Relaxed structures: amorphous C51H49 at 2.033 g/cm³

A learned potential made each cell by melting and quenching, and DFT then relaxed it at 0 K.

A cell of the glass, at a fixed density (C77H74), relaxed in r2SCAN+rVV10:
151
Lattice="9.3459 0 0 0 9.3459 0 0 0 9.3459" pbc="T T T"
H 7.821 1.846 0.024
H 2.611 0.102 0.057
C 6.367 5.782 0.129
H 5.308 5.697 0.32
H 9.02 7.074 0.275
C 8.593 4.746 0.428
C 2.486 6.183 0.388
H 4.785 7.424 0.449
H 0.11 2.294 0.509
H 6.748 3.747 0.5
H 6.696 6.752 0.497
H 1.125 8.786 0.572
C 7.145 4.698 0.844
C 1.632 5.024 0.798
C 4.011 8.095 0.797
C 2.505 2.604 0.92
H 4.689 3.583 1.107
H 5.929 2.069 1.197
C 8.981 7.451 1.284
H 8.046 7.999 1.296
H 4.137 1.39 1.42
C 2.956 7.181 1.447
H 8.67 0.713 1.548
C 0.24 5.062 1.499
H 4.411 5.233 1.519
C 0.735 8.474 1.524
H 4.461 8.733 1.539
C 2.115 3.853 1.654
C 3.187 1.672 1.863
C 4.545 4.258 1.947
H 6.71 9.171 1.873
H 7.505 2.132 1.976
H 2.65 0.763 2.069
C 6.454 1.903 2.138
C 0.131 0.346 2.166
C 9.026 6.276 2.241
H 3.485 6.594 2.193
H 0.84 1.154 2.311
H 0.13 2.952 2.29
C 7.062 4.713 2.345
H 6.984 7.69 2.271
C 1.919 7.94 2.258
C 0.721 3.865 2.371
H 5.197 6.361 2.438
H 5.196 0.311 2.583
C 6.261 0.497 2.592
C 3.255 3.935 2.639
H 7.769 3.935 2.636
H 2.412 8.788 2.696
C 5.727 4.202 2.88
C 7.721 5.931 2.993
H 0.341 6.588 3.025
H 9.039 0.083 3.108
H 1.643 7.366 3.142
H 4.965 7.909 3.148
C 3.369 2.503 3.167
C 6.92 7.185 3.228
C 5.931 2.754 3.286
C 5.46 6.971 3.28
H 3.098 4.66 3.42
H 1.263 5.331 3.728
H 3.651 8.972 3.688
C 4.665 2.225 3.796
C 0.817 4.347 3.768
H 5.449 4.738 3.774
C 6.768 0.253 4.02
H 8.009 5.553 3.964
H 1.376 2.069 4.116
C 7.472 8.245 4.141
C 2.441 2.052 4.219
H 9.173 4.42 4.175
H 5.111 6.533 4.197
H 3.286 7.362 4.311
C 6.96 2.649 4.367
C 7.615 1.419 4.458
H 1.409 3.775 4.458
C 3.497 8.388 4.582
H 0.92 9.344 4.556
H 0.227 6.261 4.676
H 2.483 5.625 4.752
C 4.548 1.475 4.907
C 8.589 8.152 4.885
H 4.204 5.547 5.03
H 2.608 8.804 5.036
C 5.566 0.368 5.174
C 8.746 1.297 5.201
C 0.052 9.344 5.239
C 3.105 1.58 5.291
C 7.208 3.587 5.333
C 3.248 5.293 5.448
H 5.92 5.389 5.43
C 4.69 8.524 5.441
H 3.165 4.209 5.517
H 7.413 5.871 5.531
C 9.183 6.894 5.458
H 5.183 3.833 5.691
C 9.282 2.404 5.901
C 6.087 4.414 5.878
H 1.702 7.723 5.867
C 8.451 3.556 6.015
H 6.131 0.563 6.069
C 8.194 6.066 6.232
H 0.488 9.229 6.206
C 0.927 7.21 6.404
H 6.944 8.496 6.431
C 1.204 2.435 6.523
C 4.793 7.761 6.526
C 2.34 1.42 6.589
C 8.933 4.77 6.556
H 1.975 0.412 6.68
C 2.998 6.035 6.672
H 7.012 1.969 7.017
C 1.62 3.603 7.1
C 0.877 4.806 7.061
C 3.683 7.084 7.094
H 0.504 7.89 7.133
C 1.603 6.104 7.236
H 5.569 7.892 7.221
H 2.301 8.54 7.328
H 9.122 0.678 7.429
C 6.174 4.558 7.369
C 7.313 8.249 7.403
H 8.311 8.63 7.391
C 7.538 6.706 7.464
C 6.173 2.079 7.694
C 3.204 1.796 7.836
C 2.872 3.411 7.858
C 5.759 3.315 8.037
H 3.58 4.221 7.963
C 6.556 5.694 8.006
C 2.853 7.924 8.016
C 5.593 0.838 8.197
H 8.306 6.659 8.235
C 4.242 0.742 8.303
H 8.836 2.69 8.252
C 0.069 0.7 8.46
H 1.148 0.725 8.509
C 6.528 9.008 8.541
C 1.872 6.893 8.557
H 5.047 3.377 8.848
H 0.951 7.371 8.832
H 9.061 9.148 8.94
C 8.847 1.943 9.035
C 2.594 2.509 8.95
H 8.758 5.454 8.983
C 3.464 8.916 8.983
H 5.934 8.293 9.083
H 1.393 4.552 9.196
H 7.262 0.024 9.259
H 8.882 3.834 9.317
H 3.408 5.735 9.334

A cell of the glass, at a fixed density (C77H74), relaxed in r2SCAN+rVV10:
151
Lattice="9.3459 0 0 0 9.3459 0 0 0 9.3459" pbc="T T T"
H 4.269 6.972 0.125
H 5.678 8.036 0.054
H 2.659 9.267 0.06
C 3.717 0.073 0.241
C 0.837 6.625 0.318
H 6.378 0.277 0.449
H 6.654 2.65 0.548
C 8.304 5.714 0.509
H 7.325 8.126 0.482
H 6.451 4.502 0.583
C 3.385 6.556 0.606
C 3.577 5.091 0.747
H 0.674 7.629 0.683
H 4.036 8.522 0.729
C 6.37 8.57 0.691
H 1.651 1.401 0.79
C 0.781 3.297 0.783
C 9.28 0.139 0.927
H 2.588 4.678 0.863
C 3.409 2.5 0.963
C 8.681 2.687 0.968
C 6.995 5.346 0.988
H 1.007 0.014 1.052
C 3.947 1.135 1.205
C 1.858 2.324 1.297
C 0.168 5.763 1.399
H 8.865 8.658 1.497
H 3.224 7.03 1.574
C 8.746 1.353 1.671
H 8.242 3.366 1.696
C 0.885 4.498 1.719
H 7.729 1.04 1.902
C 4.337 4.576 1.887
C 4.203 3.26 2.009
C 6.405 5.962 2.027
H 6.687 2.125 2.144
C 6.058 8.373 2.113
C 4.615 1.002 2.357
C 6.887 7.243 2.505
C 5.147 5.496 2.685
C 9.177 6.425 2.723
H 1.255 8.758 2.719
C 1.565 2.058 2.807
C 8.167 7.488 2.77
C 5.281 9.162 2.844
C 1.628 4.511 2.855
H 4.572 6.389 2.93
C 0.081 1.61 3
C 4.845 2.338 3
H 6.534 3.616 2.96
H 3.418 8.271 2.988
H 2.21 1.24 3.127
C 6.333 2.551 3.064
H 8.423 8.458 3.168
H 8.762 5.564 3.265
C 1.115 6.794 3.312
H 8.553 3.55 3.427
H 0.09 0.676 3.546
C 1.951 5.766 3.527
C 1.918 3.294 3.633
H 5.387 5.037 3.639
C 1.44 8.178 3.62
C 8.618 2.565 3.894
H 2.954 3.25 3.938
C 2.898 8.323 3.949
H 5.184 8.928 3.89
H 4.406 2.47 3.991
C 7.203 2.13 4.237
H 7.021 4.593 4.448
H 0.761 8.562 4.374
H 3.114 9.308 4.362
H 6.832 9.305 4.388
H 7.591 6.846 4.482
C 2.943 5.973 4.602
H 0.574 4.572 4.674
C 3.373 7.239 4.826
C 1.127 3.667 4.913
C 7.197 0.778 4.997
H 6.9 2.829 5.011
H 8.968 5.917 5.046
H 4.541 1.374 5.123
H 5.376 6.345 5.073
C 9.341 2.736 5.203
H 1.201 1.017 5.301
C 7.968 6.253 5.293
C 7.027 5.087 5.417
C 8.531 0.358 5.524
C 3.226 4.9 5.515
H 3.923 7.475 5.721
H 4.714 9.074 5.659
C 0.279 1.382 5.77
C 5.653 5.582 5.801
H 2.463 2.093 5.933
H 8.687 3.266 5.889
C 4.521 4.597 5.935
C 4.859 0.764 5.963
C 2.088 4.081 6.02
H 1.216 6.562 5.97
C 8.825 8.498 6.042
H 1.628 8.832 6.044
H 6.217 8.068 6.127
C 6.326 0.941 6.237
H 7.383 4.384 6.15
C 8.081 7.196 6.454
H 5.819 3.157 6.562
C 4.787 3.404 6.571
H 6.578 1.888 6.686
C 2.472 2.826 6.745
H 1.521 4.74 6.69
C 0.815 8.467 6.672
H 2.977 0.653 6.893
C 6.689 7.501 6.924
H 6.641 0.242 6.986
C 1.055 7.012 6.955
C 3.966 1.038 7.146
C 5.839 6.302 7.132
H 7.8 3.118 7.241
C 0.449 1.464 7.281
H 3.196 7.006 7.293
C 3.832 2.572 7.352
C 9.05 6.597 7.448
H 8.826 1.779 7.63
H 4.882 6.594 7.558
C 0.705 0.078 7.842
C 1.493 2.419 7.812
C 2.251 6.844 7.783
H 6.721 8.102 7.822
H 6.322 5.654 7.855
H 4.615 8.557 7.869
H 6.367 3.766 8.006
H 3.525 4.898 8.01
C 7.413 3.548 8.154
H 0.22 4.105 8.186
H 1.659 0.047 8.344
C 4.478 0.215 8.277
H 7.916 4.486 8.297
H 8.05 0.272 8.461
H 5.467 0.595 8.488
H 2.09 1.813 8.475
C 1.062 3.617 8.649
H 1.855 4.349 8.594
H 5.113 4.857 8.697
C 4.105 4.508 8.838
C 9.006 6.28 8.778
H 8.698 8.117 8.799
C 8.953 9.155 8.827
H 7.495 1.591 8.871
C 4.06 3.008 8.871
H 5.073 2.641 9.049
C 2.191 6.682 9.096
C 7.558 2.587 9.283

A cell of the glass, at a fixed density (C77H74), relaxed in r2SCAN+rVV10:
151
Lattice="9.3459 0 0 0 9.3459 0 0 0 9.3459" pbc="T T T"
H 6.1 3.339 0.061
C 8.696 2.05 0.191
C 2.107 4.036 0.19
H 8.073 5.691 0.152
H 8.113 2.964 0.311
C 4.466 6.158 0.277
C 1.595 8.652 0.273
H 4.683 8.9 0.348
C 2.451 0.571 0.429
C 6.406 0.862 0.421
H 4.375 5.086 0.387
C 5.746 8.896 0.477
C 7.876 0.869 0.585
H 2.471 6.59 0.759
C 6.374 7.769 0.85
C 0.707 2.209 0.89
C 5.8 6.454 0.878
C 5.86 3.162 1.082
H 0.175 4.33 1.082
C 1.071 3.717 1.195
H 0.772 6.14 1.166
C 3.427 6.677 1.238
C 7.712 7.938 1.329
C 8.392 9.2 1.271
H 3.6 7.734 1.428
C 5.815 1.772 1.538
C 6.386 5.489 1.643
H 4.779 1.452 1.655
C 1.171 8.197 1.654
C 2.498 1.021 1.875
H 3.084 1.932 1.946
C 5.816 4.174 1.928
C 0.48 6.875 1.915
C 8.361 6.882 1.852
C 1.01 1.305 2.074
H 8.102 3.046 2.128
C 0.274 9.317 2.093
C 7.691 5.68 2.22
H 2.043 8.17 2.295
H 4.017 5.022 2.382
C 1.71 3.961 2.546
C 3.407 5.909 2.529
H 2.928 0.304 2.569
H 2.654 3.417 2.573
H 7.535 1.216 2.718
H 6.251 8.806 2.764
C 6.506 1.511 2.903
H 0.823 1.821 2.997
C 8.325 4.831 3.106
C 2.102 5.342 3.068
H 9.298 9.141 3.114
H 4.802 0.231 3.169
C 8.033 3.382 3.156
C 0.946 6.332 3.22
H 1.106 3.507 3.319
C 5.602 3.81 3.345
C 5.866 0.238 3.415
H 4.623 3.342 3.507
H 7.894 8.008 3.546
H 5.095 6.695 3.605
H 3.721 7.771 3.552
C 6.701 2.825 3.692
H 8.832 2.862 3.665
C 4.003 6.715 3.658
H 1.307 7.166 3.812
H 5.67 4.698 3.955
H 3.66 1.063 4.127
C 9.26 5.575 4.064
H 1.64 0.183 4.21
C 2.398 5.044 4.52
H 0.274 1.22 4.591
H 2.893 4.075 4.628
C 8.187 7.84 4.578
H 9.229 8.144 4.63
C 8.129 6.383 4.783
H 5.448 8.16 4.808
C 6.013 9.082 4.799
C 1.191 0.798 4.984
C 0.934 4.899 5.039
C 3.442 6.153 4.958
C 3.488 1.55 5.072
H 0.697 3.848 5.146
H 2.085 7.796 5.051
C 6.795 2.636 5.157
H 8.901 2.532 5.29
H 7.139 4.655 5.277
C 7.08 5.733 5.325
H 4.708 4.538 5.418
C 7.35 8.771 5.412
H 7.923 0.341 5.503
H 5.524 0.385 5.508
C 2.23 1.713 5.533
C 2.714 7.217 5.718
H 0.868 0.121 5.779
C 7.971 2.417 5.805
C 4.534 5.52 5.843
H 3.918 8.943 5.838
C 4.514 1.898 6.011
C 5.628 2.662 6.001
H 0.824 5.336 6.01
C 5.874 6.238 5.97
H 0.073 7.117 6.126
H 2.043 6.725 6.39
C 3.515 8.195 6.498
H 1.437 3.419 6.607
C 1.98 2.501 6.8
H 8.746 4.691 6.787
C 5.887 7.315 6.767
C 7.012 8.31 6.827
H 6.33 4.363 7.014
H 2.834 5.148 7.005
H 2.777 8.7 7.129
C 8.027 2.059 7.167
C 5.691 3.515 7.21
C 3.898 5.278 7.203
C 0.14 7.384 7.16
H 0.961 8.095 7.217
H 6.548 9.19 7.292
H 3.462 0.74 7.444
C 4.065 1.623 7.411
C 4.597 7.668 7.423
H 1.166 0.602 7.47
H 7.072 1.895 7.609
C 3.275 2.841 7.687
C 4.338 3.953 7.711
H 1.563 5.875 7.698
C 8.237 8.065 7.685
C 1.121 1.641 7.803
C 9.004 4.951 7.806
C 0.546 6.161 7.937
C 9.031 1.947 8.039
H 6.173 3.023 8.031
H 8.535 9.064 7.985
H 4.894 1.494 8.086
H 7.045 5.801 8.095
H 4.81 8.482 8.096
H 0.209 4.099 8.2
C 4.017 6.48 8.178
H 2.98 6.77 8.326
C 7.778 5.181 8.602
H 7.934 7.576 8.595
H 6.124 1.347 8.84
H 4.49 4.017 8.779
H 7.295 4.268 8.892
C 2.568 2.945 8.954
H 0.57 6.434 8.984
H 2.12 7.922 9.026
H 0.692 8.889 9.065
C 1.743 1.769 9.183
H 3.431 0.448 9.339
H 2.425 5.036 9.329

A cell of the glass, at a fixed density (C77H74), relaxed in r2SCAN+rVV10:
151
Lattice="9.3459 0 0 0 9.3459 0 0 0 9.3459" pbc="T T T"
H 3.182 5.139 0.124
H 0.28 6.813 0.138
C 3.211 3.051 0.239
C 5.068 6.542 0.381
C 8.698 8.864 0.424
C 3.82 0.773 0.522
C 0.894 3.732 0.509
C 7.824 4.624 0.486
H 8.075 5.664 0.635
H 6.174 0.698 0.718
C 4.28 7.702 0.679
C 7.373 8.182 0.809
C 1.993 2.829 0.885
C 6.311 4.427 0.918
C 8.899 2.342 0.978
H 6.604 2.421 1.144
C 8.895 3.799 1.223
C 5.475 5.634 1.314
H 1.285 7.866 1.274
C 6.409 9.242 1.389
C 2.811 0.634 1.511
C 1.777 1.598 1.486
H 2.042 6.001 1.488
H 5.521 8.743 1.701
C 6.244 3.204 1.802
H 0.062 6.107 1.775
C 9.199 9.29 1.839
C 3.695 7.735 1.92
C 0.345 1.402 1.952
H 3.01 4.645 1.999
H 4.08 3.2 2.071
C 7.777 7.558 2.189
C 0.739 8.125 2.183
H 4.847 1.661 2.313
H 8.951 4.086 2.26
C 2.59 5.584 2.329
C 2.874 8.793 2.284
C 4.972 2.726 2.448
C 9.143 6.924 2.443
H 7.245 1.465 2.594
H 7.01 3.295 2.569
C 6.938 0.44 2.679
C 5.012 5.772 2.714
H 6.96 7.033 2.652
C 3.7 6.521 2.815
C 8.094 8.898 2.841
H 2.017 3.273 3.1
H 4.87 4.792 3.139
H 1.877 5.37 3.113
C 1.826 8.335 3.135
H 5.776 6.232 3.344
H 6.205 0.38 3.489
C 0.463 1.799 3.474
H 4.979 2.885 3.497
H 7.513 5.223 3.522
H 0.471 3.964 3.579
C 1.14 3.126 3.705
H 4.357 8.891 3.682
H 1.138 1.013 3.842
C 9.2 6.395 3.849
H 8.511 8.765 3.839
H 3.14 1.854 4.037
H 3.532 4.137 3.955
H 6.398 4.162 4.011
H 8.074 2.761 4.071
C 2.015 7.488 4.191
H 7.899 1.057 4.293
C 8.256 5.476 4.265
C 3.458 7.053 4.267
H 5.487 7.746 4.255
C 8.594 1.865 4.375
C 4.492 8.134 4.449
H 6.084 2.603 4.61
H 1.444 3.173 4.734
C 0.909 6.75 4.695
C 6.218 3.629 4.927
C 3.43 2.277 4.997
C 3.637 3.778 4.968
H 3.572 6.258 5.001
H 6.415 6.504 5.216
H 4.352 1.795 5.265
H 5.053 5.285 5.352
H 0.832 0.166 5.546
C 4.965 4.226 5.538
H 2.849 4.304 5.498
C 8.316 4.705 5.478
H 5.204 0.303 5.581
H 3.491 0.068 5.74
H 2.683 1.96 5.723
C 4.452 8.899 5.705
H 5.899 1.721 5.839
C 7.407 3.724 5.788
C 8.933 1.865 5.855
H 0.983 4.382 5.943
H 8.539 9.085 5.887
H 6.977 7.936 6.029
H 0.427 2.516 6.086
C 0.59 6.477 6.137
C 9.326 0.44 6.178
H 7.007 0.457 6.182
C 6.592 6.929 6.195
H 8.98 6.991 6.243
C 0.167 4.981 6.35
H 2.05 7.957 6.403
C 6.582 1.369 6.586
H 4.979 4.105 6.617
H 7.38 6.337 6.631
C 7.713 2.461 6.656
H 4.711 6.118 6.766
C 4.614 8.195 7.015
H 2.353 4.946 7.08
C 5.377 6.91 7.087
C 1.486 7.304 7.077
H 2.437 0.659 7.169
H 4.178 2.361 7.202
H 2.447 3.238 7.239
H 3.613 7.936 7.282
C 0.38 0.226 7.608
H 7.185 4.718 7.735
C 5.756 1.074 7.829
H 1.464 2.029 7.752
C 2.314 4.155 7.809
C 9.283 4.569 7.774
H 3.289 6.255 7.778
C 1.647 0.973 7.853
C 0.632 8.161 7.914
H 7.745 0.269 8.072
C 4.834 2.201 8.059
C 8.023 2.839 8.083
H 5.466 3.084 8.138
C 2.408 6.762 8.122
H 7.067 8.22 8.088
C 5.005 9.146 8.058
C 7.957 4.296 8.361
H 4.358 4.434 8.406
H 6.201 5.559 8.37
C 1.01 4.189 8.522
C 5.849 6.565 8.491
C 8.621 0.539 8.636
H 7.907 6.85 8.586
H 6.436 1.16 8.672
H 2.704 7.609 8.721
C 3.38 4.293 8.839
H 1.856 6.129 8.795
C 7.039 7.441 8.843
H 1.967 0.773 8.855
C 8.469 1.941 9.043
C 0.188 7.818 9.106
C 4 1.997 9.249
H 5.845 4.105 9.335
C 4.386 8.947 9.288

A cell of the glass, at a fixed density (C77H74), relaxed in r2SCAN+rVV10:
151
Lattice="9.3459 0 0 0 9.3459 0 0 0 9.3459" pbc="T T T"
C 0.069 0.059 0.135
C 3.573 1.431 0.053
C 4.065 3.869 0.094
H 7.815 4.506 0.083
H 0.227 8.33 0.105
C 6.962 9.228 0.055
H 4.229 8.512 0.293
C 2.542 0.396 0.363
C 8.815 4.731 0.427
H 3.698 4.837 0.388
H 4.505 1.045 0.498
C 3.306 2.81 0.485
C 2.597 7.186 0.516
C 7.041 7.891 0.505
C 8.851 6.226 0.555
C 6.284 2.099 0.788
C 6.153 0.633 0.875
H 3.382 6.531 0.876
H 6.376 5.276 1.049
H 7.284 2.387 1.115
H 0.033 0.294 1.221
C 2.17 3.036 1.319
H 5.213 7.432 1.256
H 2.321 0.388 1.422
H 1.958 7.38 1.359
H 1.503 2.205 1.478
H 5.59 2.589 1.451
H 8.845 2.992 1.663
H 2.529 5.047 1.741
H 0.397 7.741 1.731
C 6.166 7.752 1.717
C 8.82 4.077 1.831
C 1.88 4.202 1.899
C 9.184 6.829 1.896
C 6.417 5.239 2.128
H 7.975 0.455 2.197
H 4.286 4.948 2.212
C 5.922 9.193 2.167
H 3.793 2.153 2.446
H 8.299 7.208 2.351
H 3.534 6.593 2.549
C 7.596 4.459 2.644
H 5.212 3.547 2.709
C 0.675 4.477 2.692
C 5.178 4.62 2.726
C 6.377 6.684 2.743
C 4.57 0.093 2.825
C 7.152 0.451 2.908
H 0.078 1.938 2.932
C 0.587 5.99 2.903
H 1.623 8.33 2.893
H 2.109 0.618 3.046
H 1.603 6.356 3.02
C 4.335 1.495 3.107
H 6.925 1.5 3.103
H 7.271 6.818 3.341
C 3.649 8.576 3.288
H 3.161 3.825 3.435
C 3.888 7.135 3.417
H 1.739 2.085 3.457
C 2.19 9.009 3.54
C 0.711 2.172 3.794
H 0.08 6.227 3.827
C 5.283 6.683 3.784
C 7.582 4.309 3.978
H 8.311 8.333 3.983
C 0.64 3.693 4.119
C 5.206 5.196 4.125
C 4.866 1.916 4.231
H 3.221 6.816 4.21
C 7.625 9.16 4.175
C 3 4.261 4.402
H 4.756 2.918 4.576
H 5.623 7.286 4.618
H 6.771 8.747 4.715
C 8.788 4.235 4.821
C 6.465 4.734 4.842
C 1.267 9.152 4.763
C 0.458 1.113 4.859
H 5.387 1.209 4.863
H 7.785 1.783 4.95
C 4.012 5.002 4.927
H 8.976 5.308 4.899
H 1.357 6.262 4.871
C 1.781 4.105 4.986
C 8.299 0.83 5.082
H 2.865 1.939 5.226
H 6.853 5.612 5.362
H 6.437 2.686 5.537
H 4.1 8.276 5.478
C 0.868 8.22 5.647
H 7.969 6.826 5.704
H 0.788 1.535 5.797
C 1.339 6.794 5.806
C 6.31 3.684 5.936
C 3.835 5.778 6.125
C 3.062 1.958 6.289
H 9.05 2.834 6.33
C 8.733 3.861 6.291
H 5.884 6.38 6.325
H 4.077 2.322 6.429
H 5.328 3.738 6.401
C 4.699 8.071 6.357
C 8.085 0.302 6.474
C 1.78 4.201 6.487
C 2.592 6.548 6.521
H 7.087 9.227 6.52
H 3.012 0.925 6.63
C 9.057 8.424 6.647
H 5.102 0.757 6.659
C 4.921 6.635 6.733
C 8.457 6.998 6.672
C 0.374 6.189 6.827
C 2.1 2.817 7.034
C 7.39 3.893 6.953
C 2.784 5.183 7.023
C 5.218 9.093 7.008
H 1.172 2.286 7.119
C 0.41 4.666 7.086
H 2.828 7.347 7.205
C 8.182 1.332 7.647
H 9.202 1.681 7.602
H 0.19 8.503 7.614
C 7.079 5.204 7.726
C 7.652 6.478 7.782
H 0.774 6.606 7.753
H 1.465 0.45 7.891
H 5.759 8.961 7.928
C 7.405 2.702 7.966
H 2.446 2.951 8.043
H 3.055 4.989 8.043
H 5.458 1.888 8.165
C 5.022 6.354 8.226
H 3.252 8.451 8.238
H 3.767 1.384 8.333
C 5.823 5.1 8.393
H 4.04 6.281 8.64
C 6.08 2.602 8.693
H 8.091 3.003 8.738
H 0.576 3.233 8.718
C 0.471 4.307 8.657
H 5.507 7.195 8.693
C 8.142 0.453 8.823
C 5.3 3.893 8.768
C 1.293 0.709 8.938
H 1.141 1.777 8.975
H 1.435 4.692 8.97
H 2.044 6.624 9.118
C 7.747 6.925 9.191
H 0.346 6.533 9.277
C 3.193 8.448 9.321

A cell of the glass, at a fixed density (C77H74), relaxed in r2SCAN+rVV10:
151
Lattice="9.3459 0 0 0 9.3459 0 0 0 9.3459" pbc="T T T"
H 7.566 1.065 0.233
C 8.505 0.533 0.319
C 3.536 0.569 0.26
H 0.575 6.278 0.314
C 7.346 7.788 0.305
H 5.566 4.086 0.398
C 1.752 8.44 0.389
C 5.988 8.499 0.405
C 2.735 1.675 0.604
C 0.793 3.167 0.586
C 5.009 7.389 0.564
H 8.532 4.433 0.745
H 0.13 2.339 0.78
C 3.698 4.932 0.845
C 5.196 4.987 0.882
H 2.079 6.231 1.008
H 0.995 7.975 1.008
C 3.802 7.45 1.131
C 3.057 8.77 1.172
H 5.952 9.193 1.243
H 5.032 2.584 1.283
H 3.353 4.028 1.327
H 6.528 1.737 1.371
H 7.258 3.78 1.548
H 7.571 5.567 1.453
C 3.055 6.157 1.471
C 7.886 7.579 1.68
C 8.812 0.468 1.816
C 2.407 1.535 1.947
H 0.503 0.698 2.033
C 5.839 2.328 1.974
C 1.174 3.594 1.993
H 1.661 4.557 2.046
H 8.256 1.265 2.317
H 0.182 5.334 2.347
C 7.672 6.265 2.259
C 2.664 0.239 2.403
C 6.582 3.611 2.389
C 5.649 4.854 2.424
C 8.488 8.515 2.422
H 4.738 0.593 2.482
H 0.241 3.688 2.526
H 1.529 7.649 2.464
C 1.895 2.549 2.72
H 4.755 7.486 2.825
H 3.984 3.589 2.919
C 5.25 1.394 3
C 2.748 6.058 2.966
C 8.85 5.75 3.059
C 6.393 6.051 3.091
H 8.311 2.76 3.21
H 6.254 8.189 3.281
C 4.521 4.417 3.369
C 1.722 7.091 3.365
C 5.624 7.313 3.421
H 5.997 0.906 3.601
C 7.544 3.453 3.554
C 2.454 0.029 3.732
H 4.531 1.853 3.673
C 0.273 6.813 3.845
C 8.757 8.053 3.839
C 3.515 5.403 3.854
C 8.163 4.765 4.005
H 7.299 0.559 4.125
C 2.134 2.444 4.094
H 7.781 7.662 4.092
H 3.569 7.778 4.077
H 4.99 3.962 4.237
C 2.534 8.028 4.263
H 1.268 5.131 4.41
C 6.952 5.573 4.425
H 5.326 7.271 4.459
C 2.425 1.136 4.579
C 8.092 0.754 4.821
H 8.816 4.476 4.809
H 6.121 2.413 4.896
C 7.099 2.889 4.92
H 0.269 6.514 4.881
H 6.19 5.04 4.972
C 2.249 3.424 5.079
H 7.2 6.417 5.051
C 8.951 8.95 5.053
H 0.621 9.293 5.189
C 1.753 4.798 5.304
H 6.23 8.625 5.311
C 8.146 1.952 5.373
C 3.178 5.444 5.4
H 5.737 0.915 5.636
H 0.836 2.156 5.596
H 7.024 3.694 5.636
H 4.339 7.15 5.747
C 2.338 7.791 5.735
C 2.759 0.925 5.941
H 1.374 7.324 5.85
C 3.288 3.21 6.027
H 9.191 5.458 6.035
C 5.721 9.25 6.033
C 3.384 6.775 6.116
H 7.855 7.337 6.05
H 4.681 8.952 6.064
C 9.316 2.306 6.214
C 3.915 4.409 6.245
C 8.508 8.158 6.334
C 0.692 4.912 6.464
C 3.449 1.918 6.574
C 2.362 9.025 6.604
H 6.008 4.579 6.71
H 0.023 7.683 6.779
H 0.113 1.522 6.971
C 0.194 3.573 6.991
H 1.361 9.212 7.023
C 5.03 4.695 7.183
H 5.609 6.734 7.234
H 8.165 0.619 7.254
H 5.379 1.936 7.291
H 6.712 2.974 7.293
C 7.831 8.949 7.444
C 6.357 9.088 7.355
H 1.082 3.288 7.519
H 1.272 6.768 7.497
H 2.982 8.896 7.473
C 3.617 6.628 7.601
C 4.388 1.787 7.71
H 7.978 4.774 7.704
C 0.932 5.767 7.676
C 4.969 6.068 7.816
H 7.19 6.59 7.909
H 5.024 3.95 7.963
C 8.472 3.855 8.03
H 7.709 1.843 8.102
C 7.371 2.852 8.134
H 2.867 6.02 8.079
H 3.599 7.598 8.068
H 1.602 1.964 8.299
H 4.24 2.621 8.392
C 5.601 9.158 8.479
C 4.411 0.578 8.554
H 2.522 3.401 8.614
H 9.227 8.049 8.759
C 0.558 5.49 8.922
H 1.974 7.775 8.912
C 8.31 8.617 8.863
H 6.78 2.981 9.039
C 7.037 6.477 8.979
H 9.236 1.131 9.132
C 1.963 2.607 9.118
H 3.36 4.852 9.165
H 1.335 0.001 9.332
C 9.238 4.222 9.292
H 7.72 5.71 9.266
C 5.573 6.156 9.284
